Relaxed structures from a DFT study of interstitial F in a stack of monoclinic HfO2(010) between TiN(001) electrodes with 3.7 more O per nm²

They can include metastable forms and reference structures, such as a clean host or a free molecule. Learned potentials proposed many of the starting structures, and made any amorphous part.

A periodic cell (FHf56N60O120Ti60), relaxed in r2SCAN:
297
Lattice="10.59 0 0 3.6134 10.0883 0 -0.6001 1.0899 30.2853" pbc="T T T"
N 8.72 0.343 0.044
N 4.64 1.203 0.091
N 11.1 2.059 0.095
N 6.987 2.881 0.101
N 2.896 3.749 0.059
N 9.36 4.529 0.11
N 11.759 6.209 0.078
N 7.623 7.082 0.085
N 3.487 7.964 0.064
N 9.982 8.74 0.131
N 5.874 9.652 0.083
N 5.269 5.428 0.152
N 6.685 0.779 2.113
N 2.566 1.63 2.096
N 9.047 2.456 2.117
N 4.933 3.301 2.109
N 11.419 4.14 2.118
N 7.304 4.98 2.137
N 3.198 5.837 2.112
N 9.672 6.643 2.114
N 5.559 7.527 2.096
N 12.032 8.334 2.106
N 7.929 9.187 2.127
N 3.806 10.038 2.094
Ti 8.736 0.346 2.157
Ti 4.629 1.184 2.175
Ti 11.098 2.047 2.156
Ti 6.99 2.892 2.183
Ti 2.874 3.736 2.165
Ti 9.362 4.546 2.173
Ti 5.26 5.418 2.19
Ti 11.733 6.227 2.18
Ti 7.613 7.086 2.184
Ti 3.499 7.951 2.171
Ti 9.976 8.749 2.185
Ti 5.87 9.626 2.166
Ti 2.558 1.626 4.222
Ti 4.931 3.294 4.234
Ti 5.554 7.518 4.226
Ti 12.026 8.345 4.24
N 8.731 0.354 4.262
Ti 6.682 0.769 4.261
N 4.619 1.198 4.264
N 11.1 2.04 4.267
Ti 9.045 2.451 4.266
N 6.988 2.873 4.272
N 2.877 3.724 4.258
Ti 11.416 4.133 4.295
N 9.357 4.553 4.266
Ti 7.299 4.965 4.283
N 5.244 5.404 4.264
Ti 3.19 5.831 4.253
N 11.721 6.24 4.271
Ti 9.663 6.65 4.251
N 7.609 7.081 4.25
N 3.496 7.932 4.254
N 9.976 8.757 4.273
Ti 7.924 9.191 4.27
N 5.864 9.612 4.253
Ti 3.804 10.036 4.269
Ti 4.595 1.21 6.348
Ti 2.884 3.707 6.348
Ti 5.227 5.393 6.332
Ti 7.591 7.072 6.318
Ti 3.492 7.931 6.339
Ti 5.861 9.621 6.338
Ti 8.733 0.336 6.368
N 6.67 0.763 6.419
N 2.556 1.62 6.388
Ti 11.108 2.046 6.375
N 9.043 2.447 6.434
Ti 6.972 2.853 6.36
N 4.929 3.292 6.382
N 11.418 4.145 6.439
Ti 9.354 4.545 6.37
N 7.287 4.956 6.408
N 3.18 5.833 6.411
Ti 11.718 6.248 6.364
N 9.657 6.651 6.416
N 5.547 7.506 6.365
N 12.022 8.338 6.407
Ti 9.977 8.754 6.358
N 7.917 9.186 6.407
N 3.804 10.03 6.411
N 7.569 7.057 8.323
N 8.722 0.337 8.426
N 4.6 1.191 8.403
N 2.903 3.718 8.383
N 9.344 4.542 8.418
N 5.226 5.406 8.422
N 3.494 7.937 8.37
N 5.862 9.613 8.408
N 0.503 2.044 8.518
N 6.977 2.821 8.471
N 11.687 6.262 8.48
N 9.961 8.748 8.45
Ti 6.711 0.768 8.588
Ti 9.079 2.473 8.579
Ti 11.51 4.182 8.596
Ti 7.244 4.914 8.566
Ti 3.231 5.923 8.613
Ti 9.565 6.625 8.579
Ti 5.645 7.486 8.607
Ti 7.914 9.245 8.586
Ti 3.774 9.97 8.58
Ti 2.519 1.57 8.738
Ti 4.849 3.281 8.66
Ti 11.952 8.303 8.722
O 4.907 3.198 10.448
O 9.017 6.914 10.411
O 5.82 7.585 10.399
O 2.473 1.431 10.533
O 7.225 4.615 10.452
O 3.241 6.385 10.464
O 8.113 9.41 10.49
O 3.54 9.729 10.493
O 6.906 0.708 10.586
O 8.961 2.284 10.625
O 1.522 4.102 10.557
O 11.711 8.495 10.592
F 9.856 4.821 10.872
Hf 6.599 2.689 11.345
Hf 9.753 8.472 11.416
Hf 4.307 8.057 11.522
Hf 10.647 3.142 11.612
Hf 12.442 10.38 11.622
Hf 3.546 0.509 11.926
Hf 8.164 5.614 11.923
Hf 2.652 5.221 12.012
O 5.219 1.523 12.511
O 10.446 1.411 12.599
O 4.237 6.495 12.763
O 9.652 6.779 12.784
O 5.688 9.173 12.761
O 6.647 4.085 12.927
O 11.041 9.257 12.947
O 7.772 1.671 13.039
O 9.231 4.136 13.036
O 3.025 9.064 12.972
O 8.401 9.166 13.041
O 1.197 4.017 13.097
O 3.835 4.061 13.127
O 12.275 6.514 13.245
O 6.964 6.594 13.209
O 2.582 1.479 13.43
Hf 5.334 5.371 14.002
Hf 4.484 10.474 14.013
Hf 9.777 10.539 14.016
Hf 10.617 5.524 14.078
Hf 7.095 8.218 14.445
Hf 7.939 3.219 14.476
Hf 12.384 8.246 14.452
Hf 2.632 3.176 14.561
O 6.228 2.148 15.145
O 0.89 2.095 15.191
O 5.415 7.13 15.157
O 10.741 7.178 15.247
O 9.357 4.579 15.538
O 3.225 9.596 15.494
O 5.878 9.589 15.539
O 8.527 9.639 15.527
O 1.409 4.584 15.631
O 4.094 4.563 15.578
O 6.733 4.579 15.578
O 11.171 9.65 15.558
O 8.856 2.101 15.897
O 2.753 7.144 15.892
O 8.05 7.162 15.881
O 3.57 2.114 15.993
Hf 5.293 3.176 16.645
Hf 10.569 3.182 16.628
Hf 4.452 8.194 16.585
Hf 9.737 8.255 16.623
Hf 2.697 5.448 17.068
Hf 7.987 5.459 17.059
Hf 7.145 10.464 17.055
Hf 12.441 10.485 17.055
O 5.257 1.442 17.748
O -0.059 1.458 17.749
O 4.406 6.507 17.757
O 9.687 6.517 17.753
O 1.25 4.04 18.121
O 6.552 4.056 18.107
O 5.71 9.088 18.077
O 11.009 9.104 18.093
O 3.906 4.048 18.187
O 9.187 4.058 18.169
O 3.061 9.088 18.154
O 8.358 9.085 18.17
O 2.602 1.437 18.534
O 7.894 1.461 18.521
O 1.747 6.5 18.52
O 7.041 6.505 18.515
Hf 5.325 5.433 19.215
Hf 10.617 5.439 19.207
Hf 4.486 10.471 19.196
Hf 9.787 10.483 19.217
Hf 2.615 3.168 19.639
Hf 7.916 3.182 19.647
Hf 7.074 8.223 19.636
Hf 12.374 8.221 19.638
O 0.904 2.094 20.343
O 6.199 2.11 20.347
O 5.366 7.146 20.344
O 10.656 7.153 20.338
O 4.044 4.563 20.688
O 9.343 4.564 20.687
O 3.208 9.603 20.672
O 5.846 9.595 20.745
O 8.498 9.612 20.677
O 1.389 4.548 20.766
O 6.69 4.558 20.772
O 11.147 9.603 20.754
O 3.544 2.109 21.105
O 8.864 2.109 21.084
O 2.717 7.138 21.082
O 8.013 7.149 21.084
Hf 5.245 3.175 21.798
Hf 10.555 3.161 21.79
Hf 4.406 8.205 21.779
Hf 9.709 8.21 21.789
Hf 2.647 5.422 22.229
Hf 7.951 5.459 22.236
Hf 7.096 10.474 22.222
Hf 12.406 10.494 22.227
O -0.102 1.474 22.983
O 5.154 1.499 22.98
O 4.33 6.508 22.971
O 9.632 6.525 22.979
O 1.222 4.009 23.301
O 3.851 4.025 23.31
O 6.502 4.046 23.316
O 9.178 4.073 23.33
O 3.01 9.089 23.293
O 5.658 9.062 23.263
O 8.31 9.095 23.27
O 10.974 9.083 23.274
O 7.811 1.517 23.594
O 1.638 6.504 23.596
O 6.965 6.51 23.644
O 2.51 1.413 23.689
Hf 9.781 10.472 24.327
Hf 5.29 5.429 24.376
Hf 10.608 5.411 24.389
Hf 4.433 10.393 24.384
Hf 2.621 3.103 24.808
Hf 7.936 3.215 24.8
Hf 7.105 8.233 24.821
Hf 12.379 8.18 24.804
O 5.492 7.016 25.646
O 10.774 7.11 25.648
O 6.417 1.951 25.7
O 8.586 9.533 25.736
O 1.053 1.82 25.829
O 4 4.468 25.778
O 3.252 9.325 25.801
O 11.206 9.691 25.841
O 1.353 4.343 25.897
O 9.366 4.571 25.869
O 5.818 9.519 25.861
O 9.04 2.089 26.038
O 6.694 4.457 26.048
O 2.783 6.794 25.988
O 8.21 7.079 26.03
O 3.655 2.029 26.296
Hf 9.777 8.36 26.834
Hf 5.223 3.147 26.944
Hf 4.255 7.979 26.858
Hf 10.496 3.139 27.192
Hf 7.944 1.054 27.407
Hf 2.531 5.253 27.39
Hf 8.128 5.583 27.366
Hf 5.928 10.883 27.398
O 9.882 1.257 28.24
O 11.165 5.051 28.212
O 6.316 2.011 28.282
O 1.706 2.603 28.258
O 8.687 3.737 28.263
O 4.138 4.281 28.312
O 5.016 9.1 28.334
O 11.075 9.358 28.295
O 6.51 6.013 28.366
O 3.048 6.968 28.367
O 9.104 7.238 28.364
O 7.517 10.326 28.377
Ti 10.915 5.252 30.107
Ti 3.131 11.107 30.145
Ti 8.477 3.621 30.236
Ti 6.598 6.095 30.182
Ti 5.001 8.694 30.241
Ti 11.382 9.366 30.24
Ti 7.437 10.26 30.183
Ti 6.107 1.913 30.268
Ti 1.941 2.667 30.261
Ti 4.319 4.349 30.273
Ti 2.66 6.985 30.26
Ti 9.04 7.663 30.265

A periodic cell (FHf56N60O120Ti60), relaxed in r2SCAN:
297
Lattice="10.59 0 0 3.6134 10.0883 0 -0.6001 1.0899 30.2853" pbc="T T T"
N 8.733 0.359 0.045
N 4.651 1.219 0.094
N 11.115 2.072 0.096
N 7.001 2.897 0.097
N 2.909 3.761 0.053
N 9.373 4.545 0.112
N 5.282 5.444 0.149
N 11.771 6.223 0.073
N 7.635 7.099 0.085
N 3.5 7.98 0.06
N 9.993 8.757 0.129
N 5.887 9.667 0.085
N 6.699 0.797 2.11
N 2.581 1.647 2.101
N 9.062 2.474 2.113
N 4.947 3.318 2.107
N 11.434 4.157 2.114
N 7.318 4.999 2.134
N 3.213 5.855 2.105
N 9.685 6.662 2.107
N 5.574 7.546 2.095
N 12.046 8.352 2.099
N 7.942 9.206 2.129
N 3.822 10.056 2.096
Ti 8.752 0.363 2.154
Ti 4.643 1.202 2.175
Ti 11.113 2.066 2.153
Ti 7.004 2.91 2.18
Ti 2.889 3.752 2.159
Ti 9.377 4.564 2.174
Ti 5.273 5.437 2.188
Ti 11.748 6.245 2.175
Ti 7.627 7.105 2.183
Ti 3.513 7.968 2.167
Ti 9.99 8.768 2.183
Ti 5.882 9.646 2.167
Ti 2.572 1.648 4.238
Ti 4.948 3.315 4.233
N 2.893 3.745 4.25
Ti 3.208 5.851 4.241
Ti 9.677 6.672 4.245
Ti 5.571 7.54 4.226
N 3.513 7.954 4.249
Ti 12.043 8.369 4.231
N 8.747 0.377 4.259
Ti 6.697 0.792 4.254
N 4.635 1.218 4.264
N 11.114 2.061 4.266
Ti 9.062 2.47 4.258
N 7.005 2.895 4.271
Ti 11.434 4.154 4.291
N 9.373 4.573 4.263
Ti 7.314 4.986 4.279
N 5.261 5.425 4.264
N 11.738 6.263 4.259
N 7.624 7.101 4.252
N 9.991 8.779 4.267
Ti 7.938 9.211 4.274
N 5.879 9.633 4.256
Ti 3.82 10.06 4.274
Ti 4.614 1.23 6.349
Ti 2.909 3.739 6.34
Ti 5.25 5.42 6.332
Ti 11.738 6.284 6.342
Ti 7.61 7.093 6.322
Ti 3.51 7.953 6.332
Ti 9.991 8.779 6.349
Ti 5.879 9.635 6.343
Ti 8.746 0.36 6.364
N 6.686 0.789 6.414
N 2.571 1.642 6.413
Ti 11.121 2.078 6.38
N 9.063 2.472 6.429
Ti 6.996 2.877 6.358
N 4.95 3.315 6.378
N 11.435 4.176 6.42
Ti 9.366 4.572 6.355
N 7.305 4.98 6.413
N 3.2 5.859 6.402
N 9.674 6.676 6.399
N 5.566 7.529 6.369
N 12.039 8.366 6.393
N 7.933 9.21 6.41
N 3.822 10.055 6.414
N 2.932 3.734 8.338
N 7.597 7.077 8.34
N 8.735 0.351 8.402
N 4.611 1.214 8.428
N 9.377 4.57 8.425
N 5.243 5.431 8.429
N 11.709 6.312 8.447
N 3.513 7.959 8.364
N 9.975 8.773 8.441
N 5.878 9.65 8.427
N 6.998 2.846 8.454
Ti 11.521 4.261 8.547
Ti 6.727 0.808 8.601
N 0.531 2.106 8.559
Ti 9.106 2.49 8.607
Ti 4.853 3.314 8.64
Ti 7.271 4.928 8.594
Ti 3.243 5.961 8.637
Ti 9.597 6.638 8.569
Ti 5.666 7.5 8.616
Ti 7.94 9.266 8.577
Ti 3.791 9.966 8.577
Ti 2.523 1.602 8.669
Ti 11.955 8.345 8.725
O 4.839 3.231 10.441
O 1.623 4.282 10.423
O 9.164 6.778 10.406
O 5.817 7.615 10.4
O 9.168 2.146 10.541
O 7.239 4.57 10.464
O 3.248 6.452 10.469
O 8.12 9.368 10.496
O 3.55 9.74 10.492
O 6.928 0.8 10.563
O 2.278 1.561 10.623
O 11.693 8.533 10.592
F 9.902 4.462 11.056
Hf 11.069 2.768 11.265
Hf 6.478 2.7 11.392
Hf 4.291 8.058 11.528
Hf 9.752 8.403 11.451
Hf 12.435 10.405 11.641
Hf 3.493 0.475 11.895
Hf 8.22 5.54 11.948
Hf 2.634 5.234 11.998
O 5.155 1.496 12.499
O 10.45 1.416 12.628
O 4.216 6.497 12.772
O 9.656 6.786 12.784
O 5.669 9.163 12.751
O 6.574 4.042 12.946
O 11.007 9.248 12.944
O 7.746 1.671 13.026
O 1.178 3.915 12.953
O 2.996 9.058 12.973
O 8.364 9.158 13.034
O 3.813 4.059 13.111
O 12.242 6.482 13.238
O 6.959 6.562 13.181
O 9.085 4.293 13.26
O 2.576 1.438 13.423
Hf 5.317 5.357 13.994
Hf 4.463 10.451 14.033
Hf 9.742 10.515 14.018
Hf 10.609 5.441 14.071
Hf 7.088 8.171 14.438
Hf 2.615 3.151 14.523
Hf 7.918 3.197 14.507
Hf 12.354 8.21 14.45
O 6.188 2.115 15.144
O 0.887 2.064 15.198
O 5.407 7.108 15.153
O 10.72 7.132 15.24
O 3.207 9.566 15.501
O 5.868 9.558 15.533
O 8.514 9.604 15.523
O 4.08 4.54 15.568
O 1.408 4.553 15.578
O 6.719 4.555 15.589
O 11.151 9.618 15.551
O 9.383 4.553 15.65
O 8.846 2.064 15.905
O 2.741 7.117 15.88
O 8.038 7.127 15.883
O 3.549 2.094 15.977
Hf 10.567 3.145 16.638
Hf 5.271 3.158 16.641
Hf 4.442 8.171 16.583
Hf 9.725 8.216 16.617
Hf 2.686 5.422 17.05
Hf 7.132 10.445 17.043
Hf 7.988 5.422 17.07
Hf 12.424 10.453 17.057
O 5.237 1.424 17.746
O 4.392 6.48 17.747
O 10.508 1.425 17.762
O 9.668 6.505 17.778
O 1.248 4.026 18.101
O 6.543 4.031 18.111
O 5.698 9.067 18.074
O 10.996 9.079 18.091
O 3.895 4.027 18.181
O 9.186 4.029 18.209
O 3.051 9.057 18.154
O 8.345 9.068 18.166
O 2.587 1.418 18.526
O 7.878 1.437 18.522
O 1.738 6.477 18.511
O 7.028 6.484 18.52
Hf 5.317 5.416 19.209
Hf 10.61 5.417 19.21
Hf 4.478 10.447 19.195
Hf 9.774 10.463 19.209
Hf 2.61 3.146 19.633
Hf 7.068 8.203 19.63
Hf 12.366 8.197 19.633
Hf 7.907 3.159 19.653
O 0.899 2.076 20.34
O 5.357 7.128 20.341
O 10.656 7.129 20.346
O 6.189 2.086 20.351
O 4.04 4.545 20.684
O 9.34 4.552 20.706
O 3.201 9.585 20.673
O 5.842 9.577 20.744
O 8.492 9.595 20.676
O 1.388 4.527 20.759
O 6.684 4.539 20.775
O 11.142 9.583 20.752
O 3.54 2.092 21.102
O 8.862 2.09 21.085
O 2.716 7.12 21.078
O 8.01 7.134 21.083
Hf 10.552 3.144 21.788
Hf 5.241 3.161 21.795
Hf 4.404 8.19 21.775
Hf 9.706 8.196 21.785
Hf 2.645 5.407 22.221
Hf 7.95 5.444 22.232
Hf 7.094 10.458 22.217
Hf 12.403 10.476 22.222
O -0.106 1.46 22.984
O 5.148 1.488 22.983
O 4.328 6.495 22.968
O 9.628 6.515 22.983
O 1.22 3.998 23.298
O 3.849 4.014 23.306
O 6.499 4.034 23.32
O 9.178 4.06 23.333
O 3.011 9.076 23.291
O 5.657 9.05 23.263
O 8.31 9.084 23.27
O 10.973 9.071 23.273
O 7.81 1.506 23.593
O 1.64 6.492 23.593
O 6.964 6.499 23.643
O 2.508 1.403 23.685
Hf 9.782 10.462 24.323
Hf 5.289 5.423 24.371
Hf 10.609 5.403 24.384
Hf 4.434 10.384 24.38
Hf 2.622 3.095 24.801
Hf 7.937 3.206 24.795
Hf 7.107 8.225 24.816
Hf 12.385 8.169 24.8
O 5.498 7.007 25.647
O 10.783 7.1 25.648
O 6.426 1.937 25.706
O 8.59 9.526 25.737
O 1.057 1.813 25.829
O 4.004 4.458 25.775
O 3.255 9.319 25.799
O 11.212 9.681 25.838
O 1.358 4.337 25.896
O 9.37 4.567 25.868
O 5.822 9.511 25.86
O 9.047 2.088 26.035
O 2.795 6.787 25.982
O 8.221 7.073 26.022
O 6.698 4.447 26.052
O 3.659 2.021 26.287
Hf 9.785 8.353 26.828
Hf 5.225 3.139 26.94
Hf 4.264 7.977 26.857
Hf 10.501 3.143 27.185
Hf 7.944 1.051 27.393
Hf 2.542 5.253 27.383
Hf 8.124 5.58 27.355
Hf 5.931 10.883 27.39
O 9.885 1.264 28.237
O 11.177 5.059 28.209
O 6.328 2.017 28.282
O 1.715 2.608 28.256
O 8.701 3.752 28.266
O 4.151 4.283 28.309
O 5.023 9.107 28.332
O 11.08 9.362 28.294
O 6.515 6.03 28.365
O 3.059 6.971 28.362
O 9.106 7.242 28.362
O 7.523 10.343 28.376
Ti 10.928 5.268 30.099
Ti 3.14 11.122 30.138
Ti 8.489 3.638 30.236
Ti 6.611 6.111 30.178
Ti 5.012 8.71 30.238
Ti 11.394 9.379 30.235
Ti 7.449 10.278 30.18
Ti 6.124 1.927 30.268
Ti 1.953 2.681 30.252
Ti 4.333 4.362 30.269
Ti 2.673 6.997 30.256
Ti 9.052 7.678 30.256

A periodic cell (FHf56N60O120Ti60), relaxed in r2SCAN:
297
Lattice="10.59 0 0 3.6134 10.0883 0 -0.6001 1.0899 30.2853" pbc="T T T"
N 8.695 0.318 0.033
N 4.61 1.179 0.094
N 11.08 2.029 0.086
N 6.957 2.857 0.091
N 2.874 3.722 0.061
N 9.331 4.508 0.09
N 5.244 5.404 0.148
N 11.736 6.189 0.072
N 7.596 7.059 0.083
N 3.464 7.94 0.061
N 9.957 8.715 0.13
N 5.85 9.632 0.087
N 6.654 0.75 2.105
N 2.539 1.603 2.103
Ti 11.07 2.017 2.149
N 9.018 2.427 2.091
N 4.903 3.272 2.112
N 11.393 4.113 2.093
N 7.274 4.953 2.127
N 3.171 5.809 2.11
N 9.644 6.617 2.103
N 5.532 7.5 2.094
N 12.006 8.308 2.1
N 7.901 9.159 2.128
N 3.78 10.01 2.091
Ti 8.708 0.322 2.15
Ti 4.602 1.157 2.175
Ti 6.963 2.863 2.174
Ti 2.846 3.708 2.163
Ti 9.329 4.517 2.165
Ti 5.233 5.391 2.187
Ti 11.705 6.198 2.175
Ti 7.585 7.059 2.18
Ti 3.472 7.925 2.167
Ti 9.95 8.724 2.182
Ti 5.842 9.597 2.164
Ti 9.014 2.42 4.222
Ti 4.894 3.265 4.236
N 9.323 4.52 4.25
Ti 9.632 6.619 4.242
N 7.578 7.048 4.247
Ti 5.523 7.482 4.227
Ti 11.997 8.313 4.234
N 5.833 9.578 4.245
N 8.699 0.323 4.251
Ti 6.647 0.741 4.255
N 4.587 1.166 4.26
Ti 2.526 1.597 4.255
N 11.064 2.01 4.255
N 6.954 2.842 4.265
N 2.842 3.694 4.261
Ti 11.38 4.101 4.255
Ti 7.263 4.934 4.272
N 5.212 5.371 4.266
Ti 3.162 5.794 4.253
N 11.691 6.207 4.26
N 3.466 7.897 4.25
N 9.946 8.727 4.266
Ti 7.893 9.156 4.274
Ti 3.774 10.004 4.264
Ti 4.577 1.175 6.345
Ti 9.315 4.501 6.334
Ti 5.193 5.352 6.339
Ti 11.685 6.211 6.338
Ti 7.565 7.032 6.317
Ti 3.455 7.886 6.338
Ti 9.949 8.722 6.347
Ti 5.829 9.562 6.331
Ti 8.691 0.316 6.352
N 6.636 0.728 6.417
N 2.516 1.585 6.409
Ti 11.045 2.018 6.354
N 9.003 2.412 6.396
Ti 6.955 2.814 6.355
N 4.888 3.26 6.39
Ti 2.826 3.7 6.362
N 11.369 4.111 6.393
N 7.252 4.923 6.401
N 3.145 5.794 6.42
N 9.625 6.618 6.394
N 5.517 7.462 6.372
N 11.991 8.305 6.4
N 7.886 9.147 6.405
N 3.769 9.991 6.398
N 7.56 7.014 8.347
N 8.686 0.305 8.413
N 4.561 1.145 8.408
N 6.961 2.784 8.43
N 2.818 3.707 8.431
N 9.289 4.511 8.379
N 5.194 5.361 8.437
N 11.664 6.229 8.45
N 3.461 7.905 8.369
N 5.829 9.562 8.397
Ti 2.489 1.542 8.547
N 0.446 1.993 8.465
N 9.935 8.703 8.46
Ti 7.872 9.188 8.549
Ti 3.754 9.936 8.539
Ti 6.657 0.72 8.592
Ti 11.338 4.166 8.634
Ti 7.25 4.883 8.563
Ti 3.173 5.866 8.628
Ti 9.568 6.6 8.556
Ti 5.608 7.433 8.597
Ti 9.017 2.398 8.709
Ti 4.833 3.248 8.652
Ti 11.947 8.279 8.7
O 5.048 3.06 10.398
O 11.063 4.141 10.422
O 9.239 6.707 10.429
O 5.819 7.55 10.398
O 2.346 1.343 10.513
O 7.335 4.585 10.458
O 3.236 6.42 10.497
O 8.087 9.304 10.496
O 3.55 9.758 10.491
O 6.842 0.627 10.607
O 8.82 2.193 10.562
O 11.744 8.48 10.58
F 2.835 3.707 11.092
Hf 6.723 2.689 11.348
Hf 9.812 8.447 11.381
Hf 1.083 2.646 11.549
Hf 4.367 8.144 11.52
Hf 12.444 10.393 11.61
Hf 3.643 0.502 11.876
Hf 8.183 5.639 11.966
Hf 2.816 5.415 12.163
O 10.433 1.466 12.582
O 5.219 1.567 12.56
O 4.314 6.629 12.848
O 9.666 6.852 12.791
O 5.728 9.267 12.758
O 6.68 4.115 12.925
O 11.047 9.273 12.936
O 7.801 1.686 13.036
O 9.222 4.315 13.045
O 3.048 9.124 12.994
O 8.411 9.217 13.044
O 2.44 1.708 13.14
O 1.305 4.104 13.05
O 6.989 6.651 13.203
O 3.967 4.194 13.281
O 12.269 6.624 13.281
Hf 10.641 5.541 14.033
Hf 4.475 10.508 14.011
Hf 9.809 10.575 14.016
Hf 5.434 5.417 14.075
Hf 8.021 3.263 14.44
Hf 7.15 8.262 14.468
Hf 12.397 8.295 14.482
Hf 2.686 3.247 14.573
O 0.973 2.115 15.192
O 6.31 2.178 15.159
O 5.493 7.174 15.216
O 10.768 7.196 15.264
O 3.263 9.637 15.507
O 5.92 9.66 15.496
O 8.569 9.655 15.531
O 1.477 4.608 15.616
O 6.808 4.607 15.568
O 9.432 4.6 15.551
O 11.202 9.687 15.568
O 4.165 4.61 15.672
O 3.654 2.101 15.901
O 8.929 2.122 15.865
O 2.794 7.178 15.898
O 8.099 7.182 15.881
Hf 5.353 3.188 16.643
Hf 10.619 3.205 16.622
Hf 4.478 8.229 16.599
Hf 9.776 8.273 16.63
Hf 2.738 5.482 17.085
Hf 8.037 5.483 17.069
Hf 7.176 10.497 17.053
Hf 12.469 10.53 17.061
O -0.038 1.495 17.76
O 5.264 1.473 17.763
O 9.71 6.548 17.777
O 4.419 6.556 17.791
O 1.287 4.075 18.116
O 6.59 4.084 18.101
O 5.74 9.124 18.064
O 11.036 9.133 18.102
O 3.94 4.069 18.208
O 9.226 4.078 18.173
O 3.084 9.127 18.158
O 8.378 9.116 18.169
O 2.614 1.481 18.502
O 7.902 1.499 18.505
O 1.766 6.533 18.524
O 7.062 6.53 18.506
Hf 5.352 5.452 19.22
Hf 10.649 5.459 19.217
Hf 4.512 10.496 19.198
Hf 9.808 10.502 19.223
Hf 2.645 3.194 19.643
Hf 7.944 3.207 19.65
Hf 7.101 8.241 19.636
Hf 12.398 8.248 19.642
O 0.933 2.113 20.347
O 6.229 2.128 20.352
O 5.397 7.163 20.352
O 10.686 7.171 20.351
O 4.07 4.583 20.699
O 9.368 4.582 20.692
O 3.232 9.621 20.674
O 5.871 9.616 20.734
O 8.522 9.626 20.678
O 1.414 4.565 20.765
O 6.714 4.576 20.767
O 11.167 9.626 20.755
O 3.571 2.118 21.094
O 8.89 2.121 21.076
O 2.739 7.154 21.081
O 8.037 7.162 21.078
Hf 5.264 3.188 21.799
Hf 10.574 3.174 21.792
Hf 4.424 8.217 21.778
Hf 9.727 8.222 21.793
Hf 2.665 5.44 22.234
Hf 7.967 5.475 22.239
Hf 7.112 10.488 22.223
Hf 12.422 10.512 22.23
O -0.091 1.488 22.986
O 5.163 1.512 22.983
O 4.34 6.523 22.977
O 9.64 6.539 22.986
O 1.235 4.022 23.3
O 3.863 4.035 23.311
O 6.516 4.058 23.312
O 9.189 4.083 23.331
O 3.019 9.102 23.293
O 5.672 9.075 23.256
O 8.321 9.107 23.27
O 10.986 9.095 23.275
O 7.816 1.53 23.589
O 1.642 6.516 23.593
O 6.97 6.521 23.639
O 2.518 1.424 23.683
Hf 9.789 10.481 24.329
Hf 5.299 5.433 24.379
Hf 10.615 5.416 24.393
Hf 4.441 10.398 24.383
Hf 2.627 3.11 24.807
Hf 7.942 3.224 24.802
Hf 7.113 8.237 24.82
Hf 12.382 8.189 24.804
O 5.494 7.022 25.643
O 10.776 7.116 25.647
O 6.42 1.96 25.699
O 8.59 9.537 25.734
O 1.056 1.821 25.825
O 4 4.475 25.777
O 3.26 9.324 25.798
O 11.208 9.696 25.842
O 1.35 4.342 25.895
O 9.366 4.572 25.871
O 5.825 9.523 25.852
O 9.039 2.084 26.034
O 6.693 4.464 26.039
O 2.777 6.794 25.987
O 8.208 7.079 26.033
O 3.656 2.034 26.298
Hf 9.775 8.362 26.833
Hf 5.222 3.156 26.945
Hf 4.249 7.971 26.858
Hf 10.489 3.13 27.194
Hf 7.937 1.061 27.411
Hf 2.517 5.25 27.392
Hf 8.134 5.58 27.377
Hf 5.931 10.875 27.39
O 9.873 1.243 28.236
O 11.147 5.033 28.212
O 6.289 1.997 28.278
O 1.697 2.585 28.26
O 8.663 3.709 28.25
O 4.116 4.269 28.312
O 5.006 9.093 28.331
O 11.062 9.357 28.292
O 6.498 5.994 28.356
O 3.032 6.961 28.366
O 9.096 7.238 28.361
O 7.506 10.304 28.377
Ti 10.891 5.228 30.122
Ti 3.108 11.086 30.142
Ti 1.915 2.641 30.247
Ti 8.449 3.597 30.234
Ti 6.575 6.068 30.175
Ti 4.976 8.669 30.237
Ti 11.359 9.342 30.233
Ti 7.412 10.236 30.184
Ti 6.083 1.89 30.261
Ti 4.293 4.325 30.276
Ti 2.635 6.965 30.259
Ti 9.015 7.642 30.259
